Relaxed structures from a DFT study of interstitial C at the perfect screw dislocation in Si (Fd-3m)

They can include metastable forms and reference structures, such as a clean host or a free molecule. Learned potentials proposed many of the starting structures, and made any amorphous part.

The defect in the dipole's cell (CSi576), relaxed in r2SCAN:
577
Lattice="20.3435 -18.8596 1.9249 19.8426 18.8596 -1.9245 0 0 15.3992" pbc="T T T"
Si 28.892 9.827 -0.944
Si 13.282 8.965 -0.701
Si 26.659 9.079 -0.725
Si 13.28 6.608 -0.632
Si 15.5 9.776 -0.556
Si 24.408 13.013 -0.569
Si 17.768 5.877 -0.463
Si 24.452 5.922 -0.527
Si 19.974 9.04 -0.492
Si 22.196 9.845 -0.531
Si 15.494 12.136 -0.525
Si 22.186 12.204 -0.48
Si 19.987 6.683 -0.45
Si 17.713 12.937 -0.444
Si 17.8 3.523 -0.323
Si 17.687 15.293 -0.313
Si 19.9 16.106 -0.287
Si 13.576 -0.451 0.047
Si 15.743 0.364 -0.032
Si 39.043 0.388 0.016
Si 32.336 0.51 0.013
Si 19.837 18.458 -0.038
Si 5.59 0.439 0.085
Si 24.657 -3.51 0.383
Si 13.507 -2.808 0.359
Si 5.484 2.782 0.361
Si 34.571 3.553 0.422
Si 26.89 -2.727 0.518
Si 29.035 0.602 0.504
Si 11.32 -3.696 0.646
Si 32.362 2.807 0.606
Si 7.718 3.501 0.608
Si 11.307 -6.013 0.724
Si 7.711 5.875 0.701
Si 29.13 -6.688 0.825
Si 30.022 6.695 0.868
Si 30.024 9.05 0.935
Si 9.926 6.644 1.045
Si 9.924 9.006 0.961
Si 9.054 -6.676 1.052
Si 31.341 -5.884 1.156
Si 31.311 -3.494 1.225
Si 27.771 6.037 1.195
Si 12.157 9.763 1.175
Si 25.546 9.858 1.246
Si 12.209 2.676 1.346
Si 27.762 3.722 1.282
Si 14.414 5.84 1.337
Si 25.542 12.221 1.307
Si 6.759 -2.663 1.382
Si 16.635 6.646 1.436
Si 23.332 6.706 1.406
Si 16.625 9.004 1.384
Si 23.321 9.065 1.377
Si 18.846 9.807 1.431
Si 14.367 12.928 1.381
Si 4.538 -3.484 1.505
Si 33.547 -2.754 1.503
Si 25.598 2.784 1.528
Si 14.431 3.483 1.487
Si 21.112 5.903 1.481
Si 18.834 12.163 1.474
Si 21.052 12.969 1.468
Si 10.288 -0.547 1.604
Si 18.927 2.737 1.634
Si 21.141 3.546 1.611
Si 21.021 15.323 1.608
Si 25.624 0.411 1.785
Si 16.795 -0.428 1.949
Si 23.422 -0.379 1.884
Si 33.489 -0.4 1.853
Si 2.187 0.415 1.912
Si 12.409 0.354 1.882
Si 19.004 0.387 1.894
Si 35.712 0.383 1.941
Si 6.672 -0.34 2.031
Si 19.152 -16.119 2.191
Si 21.364 -15.307 2.208
Si 21.291 -3.532 2.2
Si 16.838 -2.78 2.181
Si 23.504 -2.722 2.241
Si 21.345 -12.952 2.336
Si 19.097 -6.687 2.337
Si 21.314 -5.886 2.344
Si 14.625 -3.582 2.289
Si 35.669 2.728 2.289
Si 4.358 3.571 2.286
Si 16.904 -12.182 2.383
Si 23.564 -12.153 2.408
Si 16.889 -9.832 2.43
Si 23.563 -9.795 2.437
Si 19.108 -9.04 2.383
Si 14.635 -5.935 2.421
Si 14.687 -12.963 2.481
Si 25.787 -6.636 2.504
Si 10.153 -2.769 2.514
Si 12.417 -9.075 2.633
Si 25.783 -8.991 2.572
Si 12.419 -6.729 2.636
Si 28.044 -3.507 2.57
Si 31.163 3.556 2.617
Si 28.024 -5.874 2.693
Si 8.814 2.863 2.655
Si 31.153 5.905 2.736
Si 8.709 0.558 2.933
Si 28.892 9.844 2.914
Si 7.932 -5.859 3.043
Si 28.794 0.617 2.959
Si 11.062 5.842 3.037
Si 32.499 -6.742 3.079
Si 28.913 2.927 3.141
Si 13.28 8.988 3.145
Si 7.943 -3.492 3.159
Si 30.241 -2.749 3.197
Si 11.065 3.477 3.179
Si 13.287 6.627 3.219
Si 26.66 6.743 3.172
Si 26.659 9.095 3.157
Si 24.448 5.928 3.328
Si 15.502 9.784 3.291
Si 22.192 9.839 3.316
Si 15.491 12.144 3.318
Si 24.404 13.002 3.272
Si 34.683 -3.57 3.424
Si 24.469 3.568 3.448
Si 17.762 5.871 3.384
Si 19.982 6.677 3.395
Si 19.971 9.034 3.355
Si 22.182 12.197 3.368
Si 17.711 12.942 3.405
Si 36.906 -2.776 3.548
Si 3.388 -2.717 3.487
Si 15.573 2.698 3.47
Si 17.789 3.514 3.521
Si 17.681 15.299 3.535
Si 22.258 2.767 3.557
Si 19.895 16.108 3.566
Si 26.768 -0.332 3.747
Si 3.235 -0.378 3.826
Si 20.132 -0.399 3.838
Si 36.879 -0.422 3.805
Si 15.617 0.357 3.824
Si 22.333 0.415 3.795
Si 19.832 18.457 3.842
Si 13.389 -0.456 3.929
Si 5.402 0.434 3.902
Si 32.507 0.381 3.897
Si 39.083 0.388 3.851
Si 22.491 -16.095 4.106
Si 17.958 -3.562 4.121
Si 20.17 -2.75 4.094
Si 18.041 -15.333 4.156
Si 24.642 -3.487 4.23
Si 13.493 -2.799 4.207
Si 30.395 -0.538 4.178
Si 5.47 2.791 4.211
Si 18.013 -12.976 4.286
Si 24.686 -12.936 4.335
Si 20.232 -12.174 4.273
Si 20.224 -9.817 4.31
Si 22.446 -9.017 4.348
Si 15.76 -6.713 4.335
Si 22.44 -6.657 4.293
Si 17.978 -5.916 4.255
Si 26.861 -2.668 4.345
Si 34.527 3.504 4.274
Si 15.764 -9.067 4.372
Si 24.662 -5.851 4.385
Si 32.305 2.704 4.427
Si 13.548 -12.212 4.454
Si 26.91 -12.158 4.503
Si 13.544 -9.864 4.514
Si 26.91 -9.803 4.512
Si 11.259 -3.517 4.461
Si 7.657 3.678 4.494
Si 11.266 -5.89 4.56
Si 7.669 5.996 4.565
Si 29.147 -6.697 4.678
Si 30.015 6.69 4.72
Si 29.14 -9.055 4.755
Si 9.93 9.011 4.809
Si 30.017 9.046 4.786
Si 9.049 -6.655 4.911
Si 9.923 6.655 4.888
Si 31.397 -6.023 4.994
Si 12.163 9.754 5.046
Si 31.413 -3.7 5.05
Si 27.795 5.93 5.058
Si 25.528 9.885 5.101
Si 6.766 -2.694 5.205
Si 12.22 2.646 5.224
Si 27.802 3.566 5.158
Si 14.414 5.829 5.186
Si 16.624 9.004 5.233
Si 23.313 9.067 5.227
Si 25.526 12.236 5.164
Si 14.379 12.912 5.245
Si 4.543 -3.501 5.345
Si 14.441 3.467 5.342
Si 21.103 5.906 5.331
Si 16.635 6.643 5.286
Si 23.321 6.708 5.257
Si 18.847 9.807 5.281
Si 18.834 12.165 5.323
Si 21.056 12.971 5.318
Si 33.591 -2.802 5.373
Si 25.583 2.795 5.386
Si 8.688 0.527 5.455
Si 18.917 2.739 5.48
Si 21.128 3.551 5.459
Si 21.024 15.328 5.458
Si 6.566 -0.372 5.738
Si 16.795 -0.43 5.749
Si 33.66 -0.445 5.723
Si 18.99 0.387 5.715
Si 25.656 0.446 5.66
Si 23.446 -0.372 5.754
Si 2.194 0.413 5.814
Si 35.826 0.367 5.789
Si 12.309 0.323 5.876
Si 19.17 -16.12 6.039
Si 16.83 -2.779 6.021
Si 21.38 -15.314 6.056
Si 14.618 -3.586 6.134
Si 21.289 -3.53 6.053
Si 23.502 -2.717 6.097
Si 35.677 2.708 6.126
Si 4.356 3.568 6.143
Si 21.355 -12.958 6.185
Si 16.887 -12.203 6.235
Si 19.101 -9.047 6.235
Si 19.093 -6.691 6.19
Si 21.313 -5.887 6.195
Si 14.665 -12.999 6.341
Si 23.573 -12.159 6.258
Si 16.88 -9.846 6.282
Si 23.565 -9.803 6.286
Si 25.784 -6.663 6.345
Si 14.633 -5.938 6.263
Si 25.791 -9.025 6.414
Si 12.409 -6.717 6.439
Si 28.006 -3.518 6.379
Si 8.822 2.749 6.36
Si 12.408 -9.071 6.457
Si 28.009 -5.884 6.529
Si 10.164 -2.878 6.509
Si 31.125 3.496 6.462
Si 31.135 5.866 6.574
Si 30.37 -0.591 6.675
Si 10.271 -0.574 6.783
Si 28.887 9.834 6.763
Si 7.915 -5.854 6.903
Si 30.254 -2.904 6.892
Si 11.045 5.836 6.879
Si 32.512 -6.758 6.967
Si 7.913 -3.49 7.039
Si 11.033 3.471 7.001
Si 26.648 6.747 6.983
Si 13.286 8.955 6.997
Si 26.652 9.093 6.984
Si 28.91 2.783 7.078
Si 13.283 6.601 7.067
Si 15.501 9.773 7.145
Si 24.406 13.013 7.135
Si 17.769 5.877 7.237
Si 24.439 5.933 7.177
Si 19.973 9.04 7.208
Si 22.195 9.843 7.17
Si 15.493 12.133 7.18
Si 22.184 12.203 7.221
Si 34.708 -3.592 7.295
Si 3.402 -2.721 7.332
Si 15.59 2.707 7.331
Si 24.455 3.578 7.304
Si 19.988 6.682 7.251
Si 17.712 12.935 7.26
Si 36.916 -2.784 7.412
Si 22.244 2.769 7.404
Si 17.801 3.522 7.378
Si 17.681 15.291 7.398
Si 19.895 16.103 7.42
Si 32.391 0.325 7.597
Si 22.281 0.416 7.632
Si 3.36 -0.379 7.692
Si 13.582 -0.449 7.748
Si 20.08 -0.401 7.682
Si 26.643 -0.381 7.681
Si 36.873 -0.436 7.696
Si 15.751 0.366 7.668
Si 39.059 0.385 7.721
Si 19.826 18.454 7.678
Si 5.587 0.436 7.787
Si 20.153 -2.752 7.941
Si 28.752 0.547 7.921
Si 22.488 -16.094 7.969
Si 18.043 -15.336 7.997
Si 17.943 -3.562 7.968
Si 18.013 -12.982 8.133
Si 20.231 -12.18 8.117
Si 22.433 -6.67 8.141
Si 17.965 -5.918 8.104
Si 24.633 -3.515 8.075
Si 13.508 -2.806 8.06
Si 5.483 2.779 8.061
Si 34.522 3.475 8.106
Si 24.687 -12.938 8.194
Si 20.221 -9.825 8.157
Si 15.752 -9.075 8.221
Si 22.442 -9.026 8.195
Si 15.746 -6.719 8.185
Si 24.655 -5.874 8.227
Si 26.85 -2.709 8.2
Si 32.303 2.654 8.237
Si 13.525 -12.219 8.302
Si 11.321 -3.693 8.348
Si 7.717 3.498 8.307
Si 26.903 -12.142 8.401
Si 13.523 -9.855 8.359
Si 26.905 -9.794 8.388
Si 11.307 -6.011 8.426
Si 7.709 5.87 8.399
Si 29.141 -6.696 8.517
Si 29.141 -9.056 8.604
Si 30.016 6.681 8.565
Si 30.021 9.04 8.634
Si 9.926 6.635 8.742
Si 9.924 8.995 8.657
Si 9.053 -6.67 8.755
Si 31.37 -5.964 8.841
Si 31.381 -3.611 8.882
Si 27.766 6.01 8.886
Si 12.16 9.738 8.88
Si 12.209 2.677 9.048
Si 27.759 3.688 8.966
Si 14.414 5.842 9.042
Si 25.544 9.859 8.956
Si 25.541 12.222 9.012
Si 6.757 -2.662 9.083
Si 16.636 6.645 9.138
Si 23.329 6.708 9.116
Si 16.625 9.002 9.087
Si 23.319 9.067 9.081
Si 18.845 9.806 9.133
Si 14.364 12.914 9.095
Si 4.536 -3.484 9.208
Si 33.578 -2.809 9.221
Si 25.575 2.792 9.23
Si 14.432 3.485 9.19
Si 21.11 5.904 9.187
Si 18.832 12.162 9.178
Si 21.05 12.967 9.17
Si 10.29 -0.545 9.304
Si 18.927 2.737 9.34
Si 21.14 3.547 9.321
Si 21.018 15.321 9.312
Si 33.485 -0.458 9.529
Si 25.498 0.428 9.527
Si 23.335 -0.387 9.609
Si 2.179 0.41 9.62
Si 12.412 0.355 9.582
Si 19.004 0.387 9.609
Si 35.702 0.357 9.625
Si 16.795 -0.428 9.656
Si 6.672 -0.34 9.732
Si 19.154 -16.123 9.893
Si 21.365 -15.31 9.909
Si 21.272 -3.545 9.898
Si 16.838 -2.781 9.884
Si 23.479 -2.732 9.935
Si 21.343 -12.956 10.036
Si 19.084 -6.702 10.035
Si 21.301 -5.9 10.04
Si 14.624 -3.584 9.99
Si 35.646 2.703 9.983
Si 4.355 3.564 9.987
Si 16.879 -12.218 10.081
Si 23.562 -12.159 10.107
Si 16.872 -9.86 10.128
Si 23.558 -9.803 10.136
Si 19.094 -9.059 10.081
Si 14.634 -5.938 10.122
Si 14.655 -13.02 10.177
Si 25.778 -6.653 10.197
Si 28.013 -3.535 10.227
Si 10.154 -2.766 10.215
Si 12.414 -9.082 10.332
Si 25.778 -9.004 10.268
Si 12.418 -6.734 10.336
Si 31.158 3.491 10.28
Si 28.013 -5.897 10.376
Si 28.772 0.563 10.396
Si 8.813 2.864 10.355
Si 31.151 5.857 10.415
Si 8.71 0.559 10.633
Si 28.893 9.839 10.612
Si 7.931 -5.856 10.746
Si 11.06 5.843 10.739
Si 32.505 -6.775 10.786
Si 30.25 -2.883 10.771
Si 28.92 2.854 10.8
Si 7.943 -3.489 10.86
Si 11.063 3.478 10.88
Si 13.285 6.629 10.926
Si 26.672 6.716 10.876
Si 13.276 8.991 10.86
Si 26.666 9.077 10.857
Si 24.451 5.927 11.036
Si 15.501 9.781 10.996
Si 22.192 9.839 11.019
Si 15.488 12.138 11.029
Si 24.404 13.004 10.974
Si 17.761 5.87 11.087
Si 19.982 6.677 11.1
Si 19.971 9.034 11.057
Si 22.183 12.197 11.069
Si 17.708 12.942 11.109
Si 34.674 -3.585 11.162
Si 3.385 -2.718 11.19
Si 15.573 2.699 11.173
Si 17.789 3.513 11.226
Si 24.478 3.569 11.164
Si 17.677 15.299 11.245
Si 36.892 -2.783 11.265
Si 22.266 2.765 11.266
Si 19.891 16.107 11.27
Si 26.78 -0.359 11.382
Si 30.404 -0.654 11.489
Si 3.234 -0.379 11.53
Si 36.824 -0.431 11.529
Si 15.616 0.357 11.529
Si 22.329 0.414 11.541
Si 19.819 18.457 11.542
Si 13.388 -0.456 11.631
Si 20.13 -0.4 11.563
Si 5.402 0.434 11.604
Si 32.499 0.369 11.57
Si 39.043 0.378 11.562
Si 22.486 -16.1 11.808
Si 17.959 -3.567 11.823
Si 20.171 -2.753 11.8
Si 18.022 -15.347 11.851
Si 24.619 -3.511 11.914
Si 13.493 -2.8 11.908
Si 5.47 2.791 11.912
Si 18.001 -12.99 11.985
Si 24.681 -12.944 12.034
Si 20.221 -12.186 11.971
Si 20.213 -9.829 12.008
Si 22.435 -9.031 12.046
Si 15.757 -6.722 12.034
Si 22.426 -6.672 11.989
Si 17.976 -5.922 11.955
Si 26.834 -2.702 12.007
Si 34.507 3.488 11.972
Si 13.538 -12.235 12.148
Si 15.758 -9.079 12.07
Si 24.647 -5.876 12.077
Si 32.279 2.69 12.126
Si 26.906 -12.168 12.201
Si 13.539 -9.881 12.21
Si 26.901 -9.817 12.21
Si 11.259 -3.519 12.16
Si 7.657 3.679 12.195
Si 11.266 -5.892 12.259
Si 7.668 5.997 12.266
Si 29.134 -9.073 12.449
Si 29.128 -6.722 12.369
Si 30.027 6.667 12.407
Si 9.926 9.016 12.512
Si 30.021 9.03 12.476
Si 9.05 -6.658 12.609
Si 9.922 6.659 12.59
Si 31.382 -6.055 12.688
Si 31.375 -3.736 12.712
Si 27.821 5.879 12.751
Si 12.153 9.775 12.757
Si 25.533 9.877 12.797
Si 6.767 -2.693 12.904
Si 12.218 2.647 12.925
Si 27.846 3.496 12.863
Si 14.412 5.829 12.889
Si 16.625 9.001 12.935
Si 23.316 9.066 12.929
Si 25.529 12.231 12.861
Si 14.369 12.921 12.947
Si 4.545 -3.5 13.045
Si 14.439 3.468 13.043
Si 21.106 5.906 13.033
Si 16.634 6.641 12.988
Si 23.325 6.707 12.962
Si 18.847 9.806 12.981
Si 18.837 12.164 13.022
Si 21.057 12.972 13.017
Si 33.538 -2.797 13.096
Si 25.616 2.772 13.088
Si 8.689 0.529 13.154
Si 18.921 2.737 13.183
Si 21.134 3.55 13.164
Si 21.029 15.329 13.155
Si 6.568 -0.371 13.437
Si 18.987 0.386 13.429
Si 25.785 0.427 13.372
Si 16.794 -0.432 13.456
Si 23.532 -0.375 13.467
Si 33.529 -0.436 13.488
Si 2.185 0.412 13.513
Si 35.733 0.36 13.513
Si 12.305 0.324 13.576
Si 19.15 -16.131 13.739
Si 16.831 -2.782 13.723
Si 21.363 -15.327 13.755
Si 14.619 -3.588 13.834
Si 21.302 -3.53 13.756
Si 23.523 -2.721 13.801
Si 30.107 -0.967 13.815
Si 35.658 2.713 13.834
Si 4.353 3.566 13.843
Si 21.34 -12.973 13.884
Si 16.88 -12.21 13.934
Si 19.099 -9.05 13.934
Si 19.096 -6.692 13.89
Si 21.317 -5.888 13.895
Si 14.657 -13.01 14.039
Si 23.558 -12.18 13.957
Si 16.877 -9.851 13.981
Si 23.541 -9.832 13.985
Si 25.733 -6.726 14.041
Si 14.634 -5.941 13.962
Si 27.871 -3.656 14.047
Si 25.763 -9.071 14.114
Si 12.41 -6.722 14.136
Si 8.823 2.751 14.061
Si 12.409 -9.077 14.152
Si 27.945 -5.983 14.222
Si 10.163 -2.879 14.207
Si 31.138 3.515 14.192
Si 31.145 5.877 14.276
Si 30.084 -3.113 14.547
Si 10.269 -0.575 14.482
Si 7.916 -5.856 14.601
Si 11.044 5.84 14.58
Si 32.491 -6.726 14.687
Si 7.914 -3.492 14.737
Si 11.032 3.474 14.702
Si 26.664 6.729 14.67
Si 28.942 2.785 14.844
Si 34.685 -3.582 15
Si 3.405 -2.719 15.03
Si 15.589 2.704 15.029
Si 24.477 3.564 15
Si 36.899 -2.777 15.114
Si 22.261 2.764 15.101
C 30.611 0.053 15.155
Si 22.326 0.41 15.326
Si 3.363 -0.377 15.386
Si 20.11 -0.401 15.379
Si 26.918 -0.395 15.374
Si 36.847 -0.426 15.396
Si 20.166 -2.751 15.642
Si 22.483 -16.095 15.668
Si 18.03 -15.339 15.697
Si 17.952 -3.559 15.668
Si 18.009 -12.981 15.833
Si 20.228 -12.181 15.816
Si 22.437 -6.666 15.844
Si 17.971 -5.914 15.804
Si 24.685 -12.939 15.895
Si 20.221 -9.824 15.857
Si 15.757 -9.069 15.92
Si 22.441 -9.025 15.895
Si 15.751 -6.714 15.884
Si 24.661 -5.873 15.929
Si 13.533 -12.207 16.003
Si 26.902 -12.142 16.103
Si 13.528 -9.847 16.057
Si 26.901 -9.794 16.091
Si 29.139 -9.05 16.309
